Relaxed surfaces of SrRhOs3B4 (P2)

Miller indices refer to the conventional cell with roughly a = 7.6 Å, b = 4.0 Å, c = 7.6 Å, beta = 89.8°. A slab's termination, or an adsorbate's site, needn't be the most stable one. Unless it was free, the lattice is the bulk crystal's, which may come from another functional.

A (10-1) slab (32 B, 24 Os, 8 Rh and 8 Sr atoms), relaxed in r2SCAN:
72
Lattice="7.979 0 0 0 10.7956 0 0 0 26.1466" pbc="T T F"
Sr 5.906 5.386 7.701
Sr 4.215 10.68 7.714
B 7.482 2.701 8.619
B 3.522 2.759 8.559
B 2.502 8.115 8.741
B 6.468 8.186 8.672
Os 1.529 2.608 9.094
Os 5.489 2.553 9.083
Rh 4.499 7.904 9.088
Rh 0.47 7.957 9.097
B 1.545 0.665 10.033
B 0.45 6.04 10.053
B 5.522 0.689 10.189
Os 7.515 4.103 10.242
B 4.452 6.05 10.204
Os 3.541 4.112 10.252
Os 2.453 9.507 10.251
Os 6.429 9.522 10.254
B 1.551 4.71 10.419
Os 7.524 1.336 10.48
Os 3.515 1.354 10.538
Os 2.461 6.72 10.509
B 0.443 10.145 10.486
B 5.557 4.755 10.631
Os 6.459 6.756 10.562
B 4.418 10.182 10.668
Os 1.523 2.883 11.701
Os 5.524 2.878 11.715
Rh 0.431 8.352 11.84
Rh 4.425 8.357 11.857
B 7.511 2.51 12.34
B 3.516 2.52 12.354
B 2.419 7.776 12.394
B 6.41 7.797 12.431
Sr 1.982 0.007 13.044
Sr 0.17 5.407 13.041
Sr 5.971 0.012 13.103
Sr 4.159 5.408 13.106
B 2.421 3.017 13.716
B 6.408 3.039 13.752
B 3.521 8.304 13.807
B 7.506 8.295 13.793
Rh 0.436 2.458 14.289
Rh 4.421 2.463 14.306
Os 1.534 7.937 14.432
Os 5.512 7.932 14.445
B 0.428 0.633 15.478
B 1.568 6.06 15.515
Os 2.47 4.059 15.584
Os 6.45 4.095 15.638
Os 7.505 9.461 15.608
B 4.433 0.67 15.661
B 5.54 6.104 15.728
Os 3.534 9.479 15.667
Os 2.44 1.292 15.893
Os 6.443 1.308 15.896
B 0.463 4.765 15.943
Os 3.525 6.712 15.905
Os 7.53 6.703 15.895
B 1.533 10.126 15.957
B 4.439 4.774 16.094
B 5.535 10.15 16.114
Rh 4.46 2.858 17.05
Rh 0.51 2.911 17.059
Os 5.518 8.206 17.053
Os 1.499 8.262 17.064
B 6.491 2.699 17.406
B 2.478 2.629 17.474
B 3.493 8.114 17.527
B 7.512 8.056 17.588
Sr 0.225 0.134 18.432
Sr 1.917 5.429 18.446

A (10-1) slab (16 B, 12 Os, 4 Rh and 4 Sr atoms), relaxed in r2SCAN with the first 16 atoms held:
36
Lattice="3.9895 0 0 0 10.7956 0 0 0 25.053" pbc="T T F"
Rh 0.44 7.885 10.326
Os 1.567 2.502 10.352
B 1.573 0.656 11.446
Os 3.559 4.066 11.519
B 0.443 6.029 11.482
Os 2.453 9.477 11.524
Os 3.559 1.342 11.906
Os 2.453 6.726 11.902
B 0.443 10.174 11.944
B 1.573 4.752 11.98
Os 1.567 2.905 13.073
Rh 0.44 8.318 13.1
B 3.555 2.464 13.728
B 2.426 7.764 13.744
Sr 1.921 0.01 14.399
Sr 0.059 5.407 14.399
Rh 0.401 2.901 7.879
Os 1.628 8.305 7.879
B 3.596 7.98 8.403
B 2.4 2.568 8.484
Sr 3.937 0.032 8.814
Sr 2.021 5.449 8.855
B 3.561 2.995 9.739
B 2.434 8.441 9.722
B 2.43 3.045 15.045
B 3.571 8.374 15.063
Rh 0.446 2.478 15.685
Os 1.584 7.904 15.775
B 1.612 6.019 16.816
Os 3.56 9.498 16.813
B 0.462 0.651 16.899
Os 2.488 4.053 16.871
Os 3.59 6.756 17.078
Os 2.483 1.356 17.166
B 0.469 4.775 17.202
B 1.594 10.17 17.154

A (100) slab (32 B, 24 Os, 8 Rh and 8 Sr atoms), relaxed in r2SCAN:
72
Lattice="7.6231 0 0 0 7.979 0 0 0 30.619" pbc="T T F"
Sr 3.806 2.28 7.742
Rh 0.996 3.524 8.773
Rh 1.019 7.531 8.762
Os 6.799 1.513 8.967
B 6.123 3.525 8.999
Os 6.784 5.53 8.981
B 6.059 7.517 8.981
B 1.262 1.548 9.435
B 1.221 5.533 9.466
B 2.594 0.427 9.841
B 2.6 4.427 9.78
B 5.369 6.423 10.197
B 5.467 2.426 10.251
Os 4.651 4.419 10.345
Os 4.647 0.45 10.366
Os 2.736 6.413 10.644
Os 2.724 2.435 10.683
Sr 7.62 3.924 11.572
Sr 7.612 7.885 11.556
Os 4.899 2.422 12.321
Os 4.893 6.407 12.32
Os 2.992 0.419 12.585
Os 2.998 4.404 12.592
B 2.181 6.39 12.729
B 2.178 2.407 12.77
B 5.061 0.432 13.103
B 5.063 4.43 13.115
B 6.418 1.565 13.635
B 6.417 5.555 13.636
B 1.639 3.547 14.021
B 1.63 7.527 14
Os 0.829 1.536 14.214
Os 0.83 5.529 14.207
Rh 6.467 3.548 14.48
Rh 6.465 7.538 14.477
Sr 3.798 2.035 15.312
Sr 3.79 6.024 15.307
Rh 1.124 3.548 16.142
Rh 1.121 7.537 16.139
Os 6.758 1.54 16.412
Os 6.759 5.525 16.405
B 5.959 3.537 16.619
B 5.95 7.537 16.598
B 1.172 1.566 16.983
B 1.171 5.554 16.984
B 2.526 0.44 17.504
B 2.528 4.422 17.516
B 5.411 6.396 17.849
B 5.407 2.401 17.89
Os 4.591 0.414 18.027
Os 4.596 4.408 18.034
Os 2.696 2.418 18.299
Os 2.689 6.411 18.298
Sr 7.592 7.913 19.047
Sr 7.6 3.895 19.063
Os 4.865 6.424 19.936
Os 4.852 2.423 19.975
Os 2.938 0.429 20.274
Os 2.942 4.44 20.253
B 2.219 2.433 20.422
B 2.122 6.416 20.368
B 4.988 0.437 20.839
B 4.995 4.417 20.778
B 6.367 1.544 21.153
B 6.326 5.538 21.184
Os 0.805 1.54 21.638
B 1.53 3.527 21.638
B 1.465 7.515 21.62
Os 0.79 5.502 21.652
Rh 6.593 7.513 21.846
Rh 6.569 3.542 21.857
Sr 3.782 6.269 22.877

A (101) slab (32 B, 24 Os, 8 Rh and 8 Sr atoms), relaxed in r2SCAN:
72
Lattice="7.979 0 0 0 10.7467 0 0 0 26.1956" pbc="T T F"
Sr 0.168 0.041 7.718
Sr 6.209 5.235 7.732
B 4.457 2.642 8.636
B 0.433 2.765 8.566
B 1.503 8.022 8.64
B 5.521 8.106 8.563
Os 3.531 7.932 9.098
Os 7.489 7.898 9.094
Os 2.425 2.509 9.152
Os 6.454 2.473 9.167
B 2.408 0.608 9.882
B 6.434 0.625 10.103
B 3.528 6.028 10.097
Rh 4.427 4.067 10.243
B 7.511 6.064 10.234
Os 5.534 9.443 10.243
Rh 0.418 4.089 10.253
Os 1.547 9.427 10.252
B 3.541 10.014 10.447
Os 1.542 6.659 10.49
Os 5.512 6.675 10.543
Rh 4.424 1.27 10.622
B 2.422 4.659 10.598
B 7.544 10.028 10.589
Rh 0.437 1.284 10.704
B 6.389 4.698 10.757
Os 3.531 8.202 11.708
Os 7.519 8.192 11.721
Os 2.441 2.884 11.797
Os 6.429 2.878 11.824
B 1.547 7.81 12.369
B 5.533 7.804 12.394
B 0.438 2.442 12.515
B 4.421 2.436 12.489
Sr 0.057 5.371 13.123
Sr 4.047 5.357 13.073
Sr 2.105 10.742 13.071
Sr 6.095 10.732 13.125
B 0.431 8.292 13.706
B 4.427 8.286 13.681
B 1.543 2.924 13.802
B 5.536 2.917 13.826
Os 2.44 7.849 14.372
Os 6.431 7.844 14.399
Os 3.53 2.535 14.474
Os 7.521 2.525 14.488
B 2.4 6.03 15.439
Rh 4.426 9.444 15.492
B 3.555 0.699 15.607
B 6.411 6.068 15.598
Rh 0.434 9.457 15.574
B 7.531 0.714 15.748
Os 1.523 4.053 15.652
Os 5.531 4.069 15.706
Os 5.537 1.3 15.944
Rh 4.407 6.638 15.943
Os 1.544 1.284 15.952
B 3.521 4.664 15.962
Rh 0.438 6.661 15.953
B 7.518 4.7 16.099
B 2.444 10.103 16.093
B 6.398 10.119 16.313
Os 6.414 8.218 17.044
Os 2.465 8.254 17.028
Os 3.499 2.829 17.102
Os 7.52 2.796 17.098
B 1.531 2.621 17.632
B 5.492 2.705 17.556
B 4.423 7.962 17.63
B 0.468 8.085 17.56
Sr 2.219 5.492 18.464
Sr 4.158 10.686 18.477

A (001) slab (32 B, 24 Os, 8 Rh and 8 Sr atoms), relaxed in r2SCAN:
72
Lattice="7.6096 0 0 0 7.979 0 0 0 30.6461" pbc="T T F"
Sr 0.077 0.285 7.724
Os 4.813 5.491 8.748
Os 4.786 1.489 8.785
Rh 2.987 7.496 9.009
B 2.407 1.537 9.098
Rh 2.986 3.533 9.052
B 2.377 5.522 9.093
B 5.115 7.483 9.346
B 5.099 3.504 9.363
B 6.385 2.414 9.788
B 6.374 6.394 9.826
B 1.491 4.429 10.205
B 1.611 0.43 10.274
Os 0.838 2.408 10.34
Os 0.827 6.433 10.359
Os 6.552 4.414 10.627
Os 6.511 0.434 10.67
Sr 3.828 2.035 11.607
Sr 3.825 5.992 11.581
Os 1.089 0.43 12.332
Os 1.086 4.42 12.333
Os 6.821 2.425 12.59
Os 6.812 6.419 12.59
B 6.068 4.425 12.746
B 6.061 0.439 12.789
B 1.267 2.422 13.17
B 1.267 6.404 13.161
B 2.527 3.557 13.703
B 2.53 7.545 13.695
B 5.545 1.579 14.13
B 5.533 5.557 14.112
Rh 4.671 3.563 14.181
Rh 4.669 7.551 14.187
Os 2.72 1.547 14.498
Os 2.723 5.538 14.494
Sr 0.031 3.911 15.321
Sr 0.038 7.9 15.326
Os 4.959 5.536 16.148
Os 4.956 1.549 16.152
B 2.146 1.568 16.535
Rh 3.01 3.561 16.459
B 2.134 5.569 16.516
Rh 3.008 7.552 16.465
B 5.152 7.547 16.943
B 5.149 3.556 16.951
B 6.412 2.414 17.485
B 6.412 6.411 17.476
B 1.61 0.435 17.9
B 1.618 4.428 17.858
Os 0.867 2.429 18.056
Os 0.857 6.415 18.057
Os 6.593 0.43 18.313
Os 6.59 4.419 18.314
Sr 3.851 6.024 19.04
Sr 3.854 2.003 19.065
Os 1.127 0.424 20.019
Os 1.168 4.423 19.976
Os 6.852 2.444 20.287
Os 6.84 6.398 20.306
B 6.188 0.44 20.441
B 6.068 4.42 20.372
B 1.305 2.405 20.82
B 1.294 6.404 20.858
B 2.564 3.493 21.3
B 2.58 7.494 21.283
B 5.272 5.526 21.548
B 5.302 1.532 21.553
Rh 4.692 3.507 21.637
Rh 4.693 7.523 21.594
Os 2.866 1.501 21.898
Os 2.893 5.478 21.861
Sr 7.602 4.274 22.922
